Relaxed structures from a DFT study of these cases:
- an O vacancy with added N near the interface of amorphous HfO2 on amorphous In2O3
- an O vacancy near the interface of amorphous HfO2 on amorphous In2O3

They can include metastable forms and reference structures, such as a clean host or a free molecule. Learned potentials proposed many of the starting structures, and made any amorphous part.

A periodic cell (Hf40In52NO157, charge +3), relaxed in r2SCAN:
250
Lattice="11 0 0 0 11 0 0 0 26.2338" pbc="T T T"
O 7.763 3.724 0.073
O 9.614 7.052 0.219
Hf 7.782 7.997 0.261
O 5.842 9.38 0.294
O 0.04 4.385 0.441
In 1.908 5.389 0.383
O 1.094 0.76 0.491
Hf 5.802 5.263 0.456
O 3.984 6.186 0.536
In 9.746 0.098 0.551
O 7.715 0.963 0.733
In 4.159 8.216 0.86
O 2.381 9.308 1.02
O 2.705 3.467 1.137
In 0.327 8.137 1.38
In 5.877 0.23 1.485
In 0.699 2.719 1.539
O 8.628 9.438 1.453
O 6.944 6.746 1.617
O 3.85 1.011 1.655
O 9.927 1.661 1.948
In 8.053 2.768 2.102
O 5.523 4.59 2.315
O 1.239 6.458 2.288
In 2.097 10.954 2.279
O 6.11 2.046 2.62
In 4.163 2.959 2.773
O 0.346 9.755 2.816
O 4.394 7.705 2.948
O 0.279 3.848 3.278
O 8.433 4.513 3.339
O 1.41 1.548 3.435
In 8.283 9.32 3.425
In 6.78 5.863 3.499
O 6.314 10.324 3.467
In 2.908 6.38 3.573
In 10.4 5.586 3.663
O 9.836 7.574 3.818
In 10.37 0.996 3.941
O 8.351 1.75 4.084
O 3.261 4.411 4.202
O 3.277 10.151 4.152
O 7.159 7.848 4.396
In 5.196 8.806 4.519
In 6.366 1.211 4.589
In 0.435 8.742 4.694
O 4.382 2.107 4.785
O 9.483 10.287 4.842
In 1.452 3.347 4.922
O 2.23 7.683 5.056
N 2.777 10.614 5.234
In 8.721 3.403 5.42
O 5.88 5.69 5.361
O 1.543 10.564 5.375
O 10.583 2.306 5.59
O 0.842 5.362 5.593
O 9.127 5.458 5.713
In 4.854 3.953 5.848
In 8.683 7.444 5.829
O 6.806 2.91 6.019
O 5.762 0.213 6.441
O 4.758 8.395 6.484
O 10.477 8.421 6.542
In 3.675 1.087 6.609
O 2.048 2.465 6.778
In 2.296 6.557 6.832
In 9.226 10.243 6.972
O 7.715 8.661 7.249
In 10.531 5.324 7.304
O 3.981 5.354 7.33
In 5.651 6.68 7.262
In 0.081 1.894 7.655
O 4.64 2.661 7.652
O 9.611 3.483 7.715
In 6.636 1.733 7.778
O 0.114 10.841 7.828
O 8.564 0.898 8.009
In 5.347 9.781 8.028
O 1.435 4.927 8.219
O 3.529 10.859 8.315
O 7.122 5.726 8.507
In 2.967 3.591 8.571
O 1.833 7.589 8.564
O 10.053 6.816 8.696
In 0.267 8.903 8.688
In 8.079 7.595 9.114
O 5.731 8.06 9.148
O 6.261 0.189 9.448
O 1.363 2.206 9.467
O 6.814 2.899 9.525
In 8.775 3.788 9.607
O 9.333 9.322 9.63
In 2.296 0.358 9.887
In 1 6.061 9.906
In 6.013 4.816 10.028
In 8.374 0.236 10.103
O 4.189 3.837 10.305
O 10.464 4.636 10.366
O 1.149 9.816 10.512
In 5.331 1.748 10.728
O 9.361 2.012 10.758
In 0.322 2.93 11.237
O 7.677 7.646 11.196
In 5.272 8.02 11.176
O 3.269 7.282 11.253
O 3.498 1.125 11.424
O 7.738 4.506 11.415
O 0.287 7.233 11.451
O 1.678 4.762 11.623
O 5.58 6.006 11.687
In 9.567 8.443 11.749
In 1.838 8.574 12.028
O 6.777 1.203 12.104
In 3.627 5.3 12.094
O 8.761 10.382 12.058
In 8.192 2.769 12.529
In 7.501 6.149 12.733
O 0.851 1.561 12.82
In 10.989 5.593 12.856
O 10.162 3.726 13.006
O 5.676 8.844 13.053
In 2.905 2.244 13.176
O 4.453 3.603 13.16
O 0.085 9.111 13.301
In 7.008 10.419 13.29
O 9.353 6.952 13.373
In 10.21 10.964 13.508
O 3.053 9.064 13.608
O 9.139 1.634 14.066
O 7.097 3.462 14.25
O 3.897 6.065 14.165
O 1.599 3.848 14.253
O 6.567 6.067 14.567
O 8.719 9.456 14.629
O 3.573 0.984 14.662
Hf 0.052 2.666 14.659
O 0.667 6.405 14.681
Hf 4.446 8.111 14.775
Hf 5.328 4.323 14.867
In 2.142 10.44 14.875
O 6.785 0.423 15.133
Hf 10.352 8.032 15.117
O 0.395 0.552 15.207
Hf 2.326 5.494 15.501
Hf 7.878 2.242 15.714
O 9.604 3.644 15.722
O 6.193 8.491 15.728
O 1.128 8.794 15.705
O 3.537 3.879 15.961
O 3.802 9.734 16.113
Hf 4.851 0.641 16.242
O 9.123 6.54 16.234
O 5.837 2.613 16.345
O 3.283 7.184 16.308
Hf 7.079 6.855 16.459
Hf 8.007 10.071 16.477
O 9.06 0.82 16.62
O 0.827 2.472 16.648
O 5.649 5.375 16.731
O 9.947 9.305 16.861
Hf 9.326 4.769 17.338
Hf 0.031 0.786 17.43
O 1.663 5.074 17.361
Hf 2.2 8.516 17.388
O 6.202 10.723 17.473
O 7.99 3.249 17.563
O 3.582 1.189 17.651
Hf 2.514 3.139 17.672
O 7.737 8.377 17.748
O 1.462 10.416 17.84
Hf 6.18 4.002 18.044
O 0.597 7.48 18.133
O 7.587 5.646 18.257
O 4.34 3.449 18.581
O 10.554 4.46 18.82
Hf 9.853 8.608 18.792
O 8.443 10.357 18.824
O 1.427 1.656 18.981
O 10.003 1.57 19.056
Hf 6.521 9.669 19.122
O 3.09 9.034 19.202
Hf 2.858 0.142 19.371
Hf 1.168 5.812 19.363
O 5.783 7.836 19.353
O 2.071 3.884 19.649
O 3.115 6.236 19.559
O 9.018 7.184 19.898
O 4.91 10.729 19.88
Hf 0.175 2.917 20.144
O 6.084 4.453 20.113
Hf 7.095 6.393 20.227
O 10.493 9.873 20.21
Hf 8.893 0.577 20.438
Hf 4.05 3.672 20.547
Hf 3.987 7.652 20.484
O 7.176 1.787 20.607
O 0.488 7.357 20.655
O 3.618 1.694 20.806
O 7.137 10.225 21.059
O 0.24 4.867 21.219
O 8.396 5.092 21.25
O 1.904 10.727 21.211
O 9.545 2.451 21.383
Hf 5.583 0.768 21.498
O 5.434 6.641 21.481
Hf 0.82 9.059 21.674
Hf 9.861 6.47 21.811
Hf 7.414 3.476 21.853
O 1.057 2.429 22
O 3.156 4.684 22.021
O 7.766 7.537 22.001
O 2.761 8.032 22.03
O 5.336 2.823 22.169
O 9.31 0.069 22.375
O 9.995 8.473 22.593
O 4.253 10.891 22.71
Hf 2.483 1.06 22.782
Hf 8.024 9.501 22.872
Hf 1.287 4.373 23.011
O 6.413 4.773 23.201
O 0.658 6.412 23.236
Hf 10.201 1.744 23.292
Hf 6.395 6.801 23.375
O 6.78 0.315 23.557
O 8.194 2.806 23.558
O 6.107 8.838 23.567
Hf 4.42 4.345 23.661
O 0.825 0.528 23.813
O 1.159 8.939 23.772
O 2.975 2.77 23.853
O 9.222 6.178 23.871
O 4.46 6.414 23.87
O 10.754 3.589 24.036
Hf 2.586 7.254 23.956
O 2.476 5.156 24.532
Hf 5.062 10.312 24.498
Hf 10.443 7.783 24.591
O 8.531 8.832 24.736
O 3.183 0.381 24.834
O 9.302 1.092 25.007
O 3.519 8.839 24.963
Hf 7.376 1.78 25.103
In 9.448 4.705 25.377
O 6.731 6.582 25.39
Hf 1.694 10.146 25.364
O 5.01 3.762 25.535
O 5.492 1.04 25.637
O 1.251 7.252 25.713
In 3.584 2.124 25.939
O 10.817 9.466 25.99

A periodic cell (Hf40In52NO157, charge +3, net moment 2 μB), relaxed in r2SCAN:
250
Lattice="11 0 0 0 11 0 0 0 26.2338" pbc="T T T"
O 7.819 3.733 0.035
O 9.633 7.085 0.209
Hf 7.83 8.065 0.257
O 5.879 9.443 0.29
O 0.055 4.399 0.404
Hf 5.757 5.398 0.447
In 1.871 5.463 0.381
In 9.766 0.144 0.515
O 1.135 0.78 0.527
O 3.955 6.303 0.584
O 7.751 0.932 0.67
In 4.193 8.325 0.946
O 2.704 3.549 1.088
O 2.392 9.388 1.135
In 5.883 0.313 1.42
In 0.733 2.704 1.484
In 0.34 8.278 1.45
O 8.789 9.411 1.524
O 3.868 1.101 1.58
O 6.911 6.893 1.639
O 9.935 1.698 1.911
In 8.097 2.848 2.038
O 5.519 4.727 2.312
O 1.197 6.564 2.312
O 6.141 2.158 2.482
In 4.186 3.087 2.623
In 2.33 10.963 2.565
O 0.421 9.886 3.023
O 4.4 7.808 3.052
O 0.264 3.917 3.161
O 8.398 4.599 3.313
O 1.394 1.61 3.437
In 8.156 9.295 3.429
O 6.282 10.356 3.361
In 6.739 6 3.517
In 10.376 5.616 3.646
In 2.889 6.489 3.561
In 10.348 0.949 3.868
O 9.872 7.6 3.942
O 8.324 1.772 3.974
O 3.212 4.514 4.126
In 6.334 1.239 4.437
O 3.354 10.478 4.366
O 4.378 2.221 4.537
O 7.126 7.891 4.514
In 4.937 9.119 4.659
In 1.392 3.377 4.802
In 0.469 8.82 4.816
O 9.306 10.335 4.853
O 2.201 7.699 5.128
In 8.618 3.364 5.35
O 6.011 5.59 5.417
O 10.516 2.3 5.485
O 0.735 5.33 5.566
In 4.774 3.968 5.698
O 9.067 5.37 5.757
In 8.726 7.364 5.848
In 3.495 0.897 5.954
O 6.732 2.795 5.976
O 5.543 0.113 6.151
O 1.122 10.606 6.168
O 1.97 2.333 6.556
O 4.838 8.384 6.596
O 10.413 8.545 6.614
In 2.164 6.482 6.837
In 8.944 10.184 6.901
N 1.991 10.446 7.061
O 3.892 5.326 7.162
O 4.372 2.577 7.296
In 10.436 4.999 7.313
In 5.622 6.549 7.275
O 7.715 8.418 7.329
In 0.121 1.804 7.52
O 9.406 3.149 7.602
In 6.176 1.661 7.656
O 7.504 0.093 8.126
O 1.377 4.831 8.124
In 5.757 9.604 8.113
O 10.323 0.019 8.234
In 2.927 3.518 8.437
O 9.981 6.592 8.545
O 7.128 5.311 8.581
O 1.676 7.506 8.562
In 0.215 8.941 8.669
O 4.452 0.202 8.833
O 5.831 7.676 9.074
In 8.087 7.245 9.166
O 1.417 2.073 9.315
In 8.552 3.547 9.473
O 6.536 2.501 9.55
O 9.411 8.973 9.746
In 2.546 0.342 9.752
In 0.806 5.942 9.836
O 10.403 4.327 9.969
O 3.9 4.217 10.119
In 5.892 4.561 10.136
In 8.549 10.896 10.057
O 1.306 9.852 10.335
O 6.429 10.008 10.375
In 5.489 0.895 10.701
O 9.259 1.82 10.653
In 0.265 2.844 11.124
O 3.436 7.429 11.242
O 7.761 7.404 11.238
In 5.519 8.041 11.153
O 7.698 4.297 11.322
O 3.557 1.11 11.396
O 0.341 7.169 11.441
O 1.583 4.756 11.553
O 5.621 5.941 11.706
In 9.578 8.294 11.846
In 1.881 8.589 11.927
In 3.571 5.425 11.99
O 8.836 10.286 12.096
O 6.686 1.136 12.338
In 8.171 2.615 12.467
In 7.551 5.914 12.745
O 0.931 1.634 12.764
O 10.137 3.695 12.861
In 0.112 5.527 12.98
In 2.985 2.259 13.063
O 4.39 3.73 13.108
O 5.73 8.763 13.128
O 0.127 9.063 13.276
In 7.058 10.316 13.32
O 9.398 6.815 13.42
O 3.058 9.103 13.558
In 10.207 10.89 13.574
O 9.183 1.622 14.036
O 7.118 3.493 14.173
O 1.51 4.01 14.231
O 3.905 6.129 14.151
O 3.609 1.052 14.626
Hf 0.074 2.683 14.592
O 6.62 6.056 14.577
O 0.718 6.483 14.749
Hf 4.464 8.14 14.729
O 8.755 9.429 14.661
Hf 5.329 4.352 14.819
In 2.193 10.487 14.817
O 6.84 0.419 15.152
O 0.441 0.585 15.155
Hf 10.404 8.039 15.164
Hf 2.376 5.55 15.523
Hf 7.896 2.273 15.659
O 9.629 3.683 15.653
O 1.156 8.878 15.708
O 6.184 8.496 15.766
O 3.538 3.896 15.917
O 3.823 9.791 16.08
Hf 4.88 0.669 16.215
O 5.859 2.653 16.288
O 9.167 6.578 16.261
O 3.311 7.233 16.325
Hf 7.094 6.88 16.45
Hf 8.038 10.117 16.511
O 9.1 0.867 16.593
O 0.859 2.501 16.596
O 5.65 5.403 16.715
O 9.994 9.369 16.887
Hf 9.359 4.787 17.301
Hf 0.062 0.828 17.408
O 1.715 5.109 17.38
Hf 2.242 8.581 17.376
O 8.011 3.279 17.505
O 6.22 10.759 17.481
O 3.622 1.221 17.637
Hf 2.537 3.169 17.655
O 7.774 8.408 17.759
O 1.49 10.467 17.86
Hf 6.202 4.035 18.013
O 0.64 7.528 18.122
O 7.613 5.665 18.242
O 4.362 3.491 18.56
O 10.584 4.5 18.798
Hf 9.9 8.651 18.804
O 8.467 10.406 18.812
O 10.043 1.608 19.036
O 1.461 1.715 18.953
Hf 6.548 9.707 19.126
O 3.126 9.073 19.207
Hf 2.892 0.19 19.363
Hf 1.201 5.862 19.358
O 5.805 7.876 19.364
O 2.099 3.928 19.65
O 3.149 6.267 19.597
O 9.056 7.214 19.893
O 4.938 10.773 19.879
Hf 0.208 2.969 20.126
O 6.108 4.5 20.091
Hf 7.127 6.435 20.205
O 10.511 9.924 20.227
Hf 8.929 0.625 20.425
Hf 4.072 3.732 20.53
Hf 4.016 7.696 20.503
O 7.206 1.837 20.593
O 0.522 7.429 20.653
O 3.65 1.747 20.793
O 7.169 10.277 21.054
O 0.269 4.936 21.206
O 1.93 10.782 21.21
O 8.413 5.153 21.262
O 9.58 2.504 21.353
Hf 5.61 0.823 21.483
O 5.475 6.678 21.493
Hf 0.855 9.116 21.699
Hf 7.434 3.526 21.837
Hf 9.888 6.536 21.807
O 1.092 2.49 21.992
O 3.193 4.742 22.022
O 7.802 7.607 21.988
O 2.801 8.09 22.062
O 5.364 2.88 22.158
O 9.342 0.13 22.367
O 10.031 8.534 22.607
O 4.289 10.937 22.7
Hf 2.509 1.108 22.778
Hf 8.058 9.564 22.868
Hf 1.319 4.45 23
O 6.446 4.814 23.219
O 0.684 6.483 23.247
Hf 10.246 1.808 23.265
Hf 6.454 6.844 23.369
O 6.823 0.352 23.544
O 8.231 2.847 23.524
O 6.146 8.878 23.579
Hf 4.45 4.413 23.657
O 0.857 0.597 23.819
O 3.007 2.833 23.848
O 1.199 9.014 23.811
O 9.23 6.252 23.861
O 4.512 6.478 23.905
O 10.776 3.664 23.999
Hf 2.628 7.333 23.997
O 2.5 5.231 24.535
Hf 5.093 10.362 24.485
Hf 10.483 7.84 24.604
O 3.212 0.431 24.809
O 8.577 8.927 24.754
O 9.361 1.166 24.987
O 3.551 8.907 25.038
Hf 7.426 1.821 25.071
In 9.468 4.761 25.348
O 6.793 6.636 25.401
Hf 1.738 10.232 25.44
O 5.518 1.125 25.583
O 5.002 3.873 25.564
O 1.276 7.327 25.739
In 3.598 2.188 25.895
O 10.852 9.508 26.027

A periodic cell (Hf40In52NO157, charge +2, net moment 1 μB), relaxed in r2SCAN:
250
Lattice="11 0 0 0 11 0 0 0 26.2338" pbc="T T T"
O 10.899 9.513 0.009
Hf 7.732 8.152 0.214
Hf 5.658 5.466 0.345
O 9.546 7.157 0.26
O 5.851 9.465 0.275
O 0.02 4.595 0.433
In 1.851 5.703 0.537
O 3.953 6.429 0.505
In 9.855 0.257 0.631
O 1.089 0.854 0.576
O 7.753 0.9 0.746
O 2.747 3.696 1.006
O 2.795 9.685 1.107
In 5.756 0.352 1.398
In 0.79 2.935 1.446
In 4.302 8.285 1.365
O 3.81 1.283 1.591
O 6.586 7.142 1.632
O 8.701 9.361 1.647
O 9.942 1.997 1.905
In 10.756 8.323 1.871
In 7.966 2.864 2.057
O 5.606 4.608 2.131
O 1.548 7.242 2.064
In 2.15 0.166 2.439
O 6.133 2.029 2.644
In 4.21 3.081 2.695
O 1.034 4.754 2.933
O 0.214 10.197 3.069
O 8.264 4.682 3.165
O 5.69 10.182 3.244
O 1.411 1.957 3.322
In 7.553 9.193 3.323
O 4.308 7.481 3.35
In 6.484 5.969 3.463
In 10.188 5.357 3.648
O 10.046 7.484 3.735
In 2.4 6.419 3.768
In 10.336 1.395 3.93
O 8.301 1.938 4.083
O 3.508 4.515 4.199
O 2.736 10.511 4.441
O 7.146 7.613 4.505
In 6.405 0.937 4.551
O 4.384 2.018 4.612
In 1.578 3.609 4.707
O 10.442 3.403 4.789
In 4.307 9.028 4.806
In 0.825 9.523 4.989
O 7.99 10.393 4.957
O 2.288 8.014 5.259
In 8.305 3.618 5.418
O 6.425 5.049 5.42
O 1.265 5.587 5.591
In 8.938 7.551 5.63
O 10.806 0.443 5.731
O 9.251 5.527 5.704
In 4.836 3.729 5.803
In 3.269 0.884 6.008
O 5.195 10.714 6.137
O 6.719 2.418 6.173
O 1.831 2.483 6.471
O 10.418 8.846 6.48
O 4.649 7.928 6.613
In 9.06 10.524 6.685
In 2.649 6.697 6.976
In 10.741 5.007 7.069
In 6.026 6.341 7.142
O 7.603 7.891 7.213
O 4.197 5.188 7.254
O 4.243 2.332 7.404
O 9.6 3.135 7.419
In 0.21 1.7 7.53
N 2.146 10.677 7.535
In 6.023 1.339 7.792
In 5.767 9.318 7.856
O 1.581 4.959 8.137
O 7.452 10.775 8.092
O 10.239 0.046 8.402
O 10.135 6.524 8.416
In 2.97 3.526 8.514
O 7.284 5.144 8.6
O 1.754 7.641 8.588
In 0.266 9.052 8.628
O 4.655 10.922 8.951
In 8.237 7.133 9.119
O 5.918 7.625 9.104
O 1.512 2.027 9.321
In 8.668 3.482 9.336
O 6.606 2.366 9.541
In 2.62 0.215 9.706
O 9.47 8.858 9.722
In 0.785 5.969 9.772
O 10.494 4.254 9.907
In 8.634 10.81 10.011
In 5.991 4.456 10.139
O 4.01 4.07 10.204
O 1.271 9.864 10.444
O 9.298 1.784 10.608
In 5.589 0.82 10.769
O 6.622 9.988 10.82
In 0.342 2.803 11.094
In 5.613 7.976 11.15
O 7.861 7.284 11.214
O 7.797 4.237 11.275
O 3.503 7.403 11.303
O 3.626 0.976 11.355
O 0.377 7.112 11.448
O 1.645 4.728 11.511
O 5.686 5.864 11.7
In 9.621 8.255 11.828
In 1.904 8.546 11.925
In 3.627 5.378 11.965
O 8.95 10.278 12.094
In 8.255 2.568 12.415
O 6.653 1.228 12.467
In 7.609 5.813 12.739
O 1.065 1.681 12.77
O 10.192 3.656 12.836
In 3.114 2.163 12.977
In 0.201 5.482 12.952
O 4.42 3.695 13.13
O 5.734 8.674 13.171
In 7.049 10.278 13.153
O 0.126 8.979 13.31
O 9.442 6.734 13.422
O 3.003 9.04 13.623
In 10.172 10.775 13.698
O 9.239 1.589 14.018
O 7.188 3.495 14.176
O 3.965 6.077 14.186
O 1.483 4.08 14.259
Hf 0.131 2.659 14.549
O 3.684 1.002 14.598
O 6.665 6.028 14.58
O 0.799 6.527 14.714
Hf 4.472 8.079 14.716
O 8.723 9.335 14.655
Hf 5.366 4.32 14.823
In 2.212 10.495 14.815
O 6.88 0.348 15.133
Hf 10.337 7.879 15.103
O 0.481 0.574 15.152
Hf 2.401 5.518 15.529
Hf 7.928 2.224 15.614
O 9.674 3.601 15.663
O 6.108 8.424 15.845
O 1.003 8.934 15.793
O 3.566 3.866 15.924
O 3.768 9.783 16.123
Hf 4.914 0.644 16.214
O 9.167 6.464 16.219
O 5.882 2.605 16.26
O 3.244 7.25 16.304
Hf 7.097 6.829 16.452
Hf 8.046 10.091 16.487
O 9.166 0.79 16.567
O 0.939 2.495 16.57
O 5.663 5.355 16.728
O 10.017 9.146 16.858
Hf 9.375 4.717 17.297
Hf 0.109 0.894 17.437
O 1.747 5.09 17.387
Hf 2.294 8.606 17.419
O 8.024 3.21 17.487
O 6.261 10.739 17.485
O 3.642 1.181 17.638
Hf 2.579 3.171 17.667
O 7.843 8.386 17.691
O 1.418 10.445 17.932
Hf 6.241 3.994 18.027
O 0.712 7.511 18.13
O 7.643 5.621 18.247
O 4.408 3.442 18.569
O 10.616 4.494 18.785
O 8.546 10.364 18.798
Hf 10.034 8.622 18.911
O 10.065 1.635 19.039
O 1.496 1.735 18.961
Hf 6.61 9.694 19.137
O 3.181 9.106 19.187
O 5.864 7.864 19.334
Hf 2.934 0.206 19.405
Hf 1.232 5.862 19.366
O 3.159 6.344 19.558
O 2.151 3.942 19.652
O 9.034 7.254 19.895
O 4.99 10.723 19.927
O 6.134 4.486 20.095
Hf 0.241 2.987 20.159
Hf 7.146 6.416 20.225
O 10.525 9.971 20.302
Hf 8.964 0.617 20.437
Hf 4.11 3.683 20.545
Hf 4.049 7.729 20.505
O 7.223 1.817 20.594
O 0.457 7.499 20.596
O 3.683 1.718 20.787
O 7.234 10.258 21.05
O 0.301 4.957 21.182
O 1.946 10.784 21.221
O 8.455 5.151 21.269
O 9.597 2.511 21.358
O 5.491 6.706 21.487
Hf 5.656 0.789 21.556
Hf 7.471 3.507 21.837
Hf 0.872 9.135 21.758
Hf 9.906 6.558 21.851
O 1.113 2.507 21.998
O 3.218 4.747 21.986
O 7.822 7.597 22.007
O 2.787 8.099 22.023
O 5.391 2.86 22.159
O 9.333 0.158 22.392
O 10.028 8.552 22.648
O 4.271 10.944 22.734
Hf 2.493 1.094 22.835
Hf 8.074 9.58 22.896
Hf 1.339 4.475 23.024
O 6.468 4.82 23.168
O 0.695 6.506 23.173
Hf 10.249 1.816 23.303
Hf 6.481 6.838 23.379
O 6.8 0.352 23.507
O 8.224 2.815 23.531
Hf 4.46 4.42 23.625
O 6.18 8.868 23.629
O 0.831 0.623 23.827
O 3.015 2.848 23.823
O 1.181 9.068 23.827
O 9.27 6.292 23.898
O 4.561 6.466 23.93
O 10.778 3.689 24.013
Hf 2.64 7.336 23.997
O 2.514 5.251 24.518
Hf 5.048 10.327 24.538
Hf 10.496 7.896 24.687
O 8.606 9.032 24.804
O 3.163 0.455 24.868
O 3.549 8.93 24.918
O 9.377 1.157 25.033
Hf 7.45 1.805 25.115
In 9.436 4.779 25.354
O 6.914 6.576 25.395
O 5.025 3.887 25.505
O 5.514 1.133 25.591
O 1.301 7.385 25.602
Hf 1.803 10.119 25.561
In 3.573 2.26 25.883
O 7.847 3.65 26.218

A periodic cell (Hf40In52NO157, charge +4, net moment 1 μB), relaxed in r2SCAN:
250
Lattice="11 0 0 0 11 0 0 0 26.2338" pbc="T T T"
O 7.836 3.726 0.029
O 9.636 7.079 0.204
Hf 7.834 8.069 0.264
O 5.89 9.441 0.283
O 0.069 4.403 0.408
In 1.879 5.469 0.389
In 9.769 0.146 0.51
O 1.144 0.785 0.521
Hf 5.757 5.405 0.454
O 3.961 6.311 0.576
O 7.758 0.931 0.663
In 4.202 8.331 0.953
O 2.717 3.552 1.085
O 2.398 9.392 1.139
In 5.892 0.313 1.412
In 0.744 2.706 1.486
In 0.344 8.285 1.462
O 8.808 9.405 1.527
O 3.877 1.098 1.575
O 6.913 6.896 1.641
O 9.946 1.698 1.904
In 8.111 2.849 2.037
O 5.52 4.732 2.315
O 1.205 6.569 2.315
O 6.15 2.163 2.469
In 4.192 3.088 2.623
In 2.344 10.963 2.573
O 0.433 9.893 3.035
O 4.403 7.808 3.051
O 0.266 3.913 3.166
O 8.407 4.602 3.312
O 6.289 10.352 3.345
O 1.405 1.613 3.434
In 8.164 9.296 3.429
In 6.747 5.999 3.518
In 10.388 5.619 3.644
In 2.897 6.489 3.569
In 10.359 0.944 3.86
O 9.884 7.602 3.944
O 8.337 1.769 3.964
O 3.216 4.511 4.13
In 6.347 1.238 4.418
O 3.351 10.467 4.376
O 4.387 2.213 4.53
O 7.133 7.892 4.513
In 4.95 9.119 4.653
In 1.398 3.37 4.805
In 0.482 8.821 4.825
O 9.314 10.334 4.854
O 2.205 7.691 5.139
In 8.633 3.363 5.338
O 6.008 5.586 5.412
O 10.523 2.285 5.486
O 0.74 5.322 5.571
In 4.779 3.96 5.694
O 9.068 5.368 5.763
In 8.73 7.362 5.843
In 3.512 0.891 5.952
O 6.743 2.797 5.957
O 5.571 0.099 6.124
O 1.144 10.591 6.228
O 1.977 2.322 6.56
O 4.842 8.367 6.584
O 10.413 8.543 6.616
In 2.173 6.466 6.841
In 8.944 10.184 6.896
N 2.029 10.441 7.103
O 3.9 5.306 7.177
O 4.385 2.561 7.29
In 10.44 4.997 7.313
In 5.626 6.536 7.267
O 7.719 8.411 7.333
In 0.122 1.793 7.52
In 6.2 1.652 7.623
O 9.414 3.143 7.6
O 7.503 0.077 8.135
O 1.379 4.816 8.131
In 5.776 9.58 8.084
O 10.312 0.011 8.248
In 2.929 3.496 8.428
O 7.128 5.302 8.583
O 9.982 6.594 8.552
O 1.683 7.491 8.569
In 0.193 8.899 8.668
O 4.474 0.17 8.781
O 5.823 7.664 9.072
In 8.076 7.233 9.171
O 1.43 2.043 9.315
O 6.551 2.492 9.521
In 8.557 3.541 9.467
In 2.55 0.278 9.667
In 0.803 5.936 9.837
O 9.397 8.958 9.758
O 10.405 4.319 9.973
In 8.582 10.893 10.047
O 3.896 4.145 10.143
In 5.88 4.542 10.12
O 1.283 9.836 10.321
O 6.445 9.98 10.399
In 5.517 0.868 10.626
O 9.266 1.814 10.659
In 0.287 2.839 11.115
In 5.501 8.034 11.147
O 3.587 0.958 11.341
O 7.681 4.28 11.313
O 3.417 7.442 11.3
O 7.74 7.386 11.251
O 0.308 7.162 11.443
O 1.584 4.763 11.547
O 5.6 5.928 11.693
In 9.544 8.294 11.84
In 1.831 8.596 11.933
In 3.559 5.418 11.985
O 8.784 10.29 12.116
O 6.616 1.177 12.331
In 8.163 2.599 12.451
In 7.527 5.878 12.736
O 1.044 1.736 12.781
O 10.124 3.688 12.847
In 3.111 2.159 12.947
In 0.117 5.524 12.971
O 4.363 3.734 13.118
O 5.642 8.783 13.133
O 0.056 9.05 13.28
In 6.967 10.34 13.268
O 9.373 6.783 13.426
O 2.925 9.083 13.633
In 10.086 10.816 13.692
O 9.181 1.626 14.027
O 7.103 3.479 14.173
O 3.916 6.12 14.187
O 1.39 4.154 14.287
O 3.671 1.039 14.597
Hf 0.081 2.696 14.553
O 6.631 6.036 14.585
O 0.76 6.609 14.697
Hf 4.405 8.131 14.722
O 8.662 9.37 14.667
Hf 5.308 4.349 14.829
In 2.18 10.559 14.835
O 6.842 0.409 15.145
O 0.425 0.594 15.143
Hf 10.277 7.925 15.109
Hf 2.346 5.559 15.528
Hf 7.894 2.279 15.649
O 9.618 3.651 15.666
O 6.07 8.454 15.811
O 0.99 8.936 15.778
O 3.514 3.903 15.916
O 3.738 9.818 16.122
Hf 4.881 0.683 16.228
O 9.142 6.523 16.235
O 5.846 2.65 16.29
O 3.202 7.294 16.3
Hf 7.053 6.869 16.449
Hf 8.026 10.135 16.505
O 9.123 0.845 16.571
O 0.891 2.514 16.57
O 5.616 5.399 16.727
O 10.033 9.271 16.829
Hf 9.343 4.76 17.312
Hf 0.076 0.895 17.421
O 1.702 5.125 17.387
O 7.995 3.256 17.515
Hf 2.275 8.628 17.455
O 6.23 10.757 17.474
O 3.615 1.231 17.639
Hf 2.539 3.199 17.663
O 7.81 8.416 17.701
O 1.453 10.484 17.876
Hf 6.197 4.033 18.024
O 0.672 7.556 18.149
O 7.603 5.663 18.237
O 4.364 3.486 18.571
O 10.585 4.514 18.801
Hf 9.949 8.647 18.839
O 8.508 10.398 18.782
O 10.043 1.643 19.03
O 1.469 1.747 18.956
Hf 6.573 9.713 19.128
O 3.157 9.118 19.221
O 5.831 7.887 19.347
Hf 2.914 0.231 19.392
Hf 1.207 5.879 19.37
O 3.144 6.339 19.565
O 2.117 3.958 19.66
O 9.046 7.242 19.882
O 4.971 10.786 19.884
Hf 0.216 2.994 20.143
O 6.11 4.502 20.096
Hf 7.131 6.434 20.214
O 10.516 9.946 20.245
Hf 8.947 0.628 20.424
Hf 4.088 3.721 20.547
Hf 4.037 7.717 20.521
O 7.221 1.838 20.591
O 0.499 7.457 20.649
O 3.655 1.746 20.8
O 7.21 10.275 21.038
O 0.28 4.952 21.207
O 8.432 5.154 21.245
O 1.931 10.794 21.209
O 9.591 2.508 21.354
Hf 5.646 0.818 21.514
O 5.485 6.696 21.487
Hf 0.864 9.131 21.722
Hf 7.45 3.528 21.834
Hf 9.889 6.546 21.822
O 1.105 2.505 21.994
O 3.211 4.755 22.017
O 7.815 7.602 21.991
O 2.799 8.097 22.058
O 5.379 2.872 22.162
O 9.348 0.142 22.367
O 10.035 8.546 22.617
O 4.284 10.929 22.693
Hf 2.517 1.116 22.789
Hf 8.073 9.57 22.872
Hf 1.331 4.459 23.008
O 6.451 4.826 23.197
O 0.69 6.494 23.246
Hf 10.252 1.817 23.272
Hf 6.468 6.852 23.382
O 6.813 0.366 23.506
O 8.239 2.855 23.522
O 6.155 8.888 23.564
Hf 4.46 4.424 23.662
O 0.861 0.603 23.817
O 3.015 2.845 23.847
O 1.208 9.022 23.819
O 9.237 6.256 23.86
O 4.522 6.488 23.901
O 10.784 3.676 24
Hf 2.635 7.341 24.007
O 2.512 5.24 24.535
Hf 5.095 10.363 24.48
Hf 10.49 7.847 24.614
O 3.218 0.44 24.806
O 8.579 8.932 24.757
O 9.36 1.167 24.98
O 3.561 8.915 25.041
Hf 7.432 1.841 25.077
In 9.482 4.776 25.36
O 6.805 6.634 25.403
Hf 1.746 10.242 25.453
O 5.529 1.124 25.571
O 5.021 3.875 25.561
O 1.284 7.33 25.74
In 3.611 2.194 25.896
O 10.859 9.509 26.031
